Relaxed crystal structures

TlBeAsO4 (Pna21), relaxed in r2SCAN:
{"group": "Pna2_1", "cell": {"a": 9.932, "b": 8.18, "c": 4.928}, "sites": [["Tl", "4a", 0.0534, 0.1411, 0], ["Be", "4a", 0.1436, 0.3789, 0.4943], ["As", "4a", 0.1633, 0.582, 0.9946], ["O", "4a", 0.0134, 0.6726, 0.0479], ["O", "4a", 0.1767, 0.4068, 0.175], ["O", "4a", 0.188, 0.5401, 0.6633], ["O", "4a", 0.2161, 0.211, 0.5993]]}

Na2BeB2O5 (C2/c), relaxed in r2SCAN:
{"group": "C2/c", "cell": {"a": 5.784, "b": 8.142, "c": 8.868, "beta": 100.24}, "sites": [["Na", "8f", 0.0147, 0.1947, 0.0749], ["Be", "4e", 0, 0.7902, 0.25], ["B", "8f", 0.1652, 0.4929, 0.6768], ["O", "4e", 0, 0.4265, 0.25], ["O", "8f", 0.1558, 0.3279, 0.6587], ["O", "8f", 0.1696, 0.0889, 0.8721]]}

Y2Be2GeO7 (P-421m), relaxed in r2SCAN:
{"group": "P-42_1m", "cell": {"a": 7.393, "c": 4.784}, "sites": [["Y", "4e", 0.1585, 0.6585, 0.4949], ["Be", "4e", 0.3648, 0.8648, 0.0479], ["Ge", "2a", 0, 0, 0], ["O", "2c", 0, 0.5, 0.8139], ["O", "4e", 0.3577, 0.8577, 0.7182], ["O", "8f", 0.0815, 0.1711, 0.7842]]}

BaBe2(BO3)2 (Fddd), relaxed in r2SCAN:
{"group": "Fddd", "origin": 2, "cell": {"a": 6.29, "b": 11.735, "c": 12.999}, "sites": [["Ba", "8a", 0.125, 0.125, 0.125], ["Be", "16g", 0.125, 0.125, 0.5326], ["B", "16f", 0.125, 0.4102, 0.125], ["O", "16f", 0.125, 0.5273, 0.125], ["O", "32h", 0.0819, 0.3521, 0.0361]]}

K2BeO2 (P21/c), relaxed in r2SCAN:
{"group": "P2_1/c", "cell": {"a": 7.079, "b": 5.703, "c": 10.615, "beta": 132.16}, "sites": [["K", "4e", 0.1608, 0.0626, 0.2573], ["K", "4e", 0.2503, 0.6602, 0.1108], ["Be", "4e", 0.3997, 0.0841, 0.0242], ["O", "4e", 0.2499, 0.2029, 0.0579], ["O", "4e", 0.3266, 0.6395, 0.4089]]}
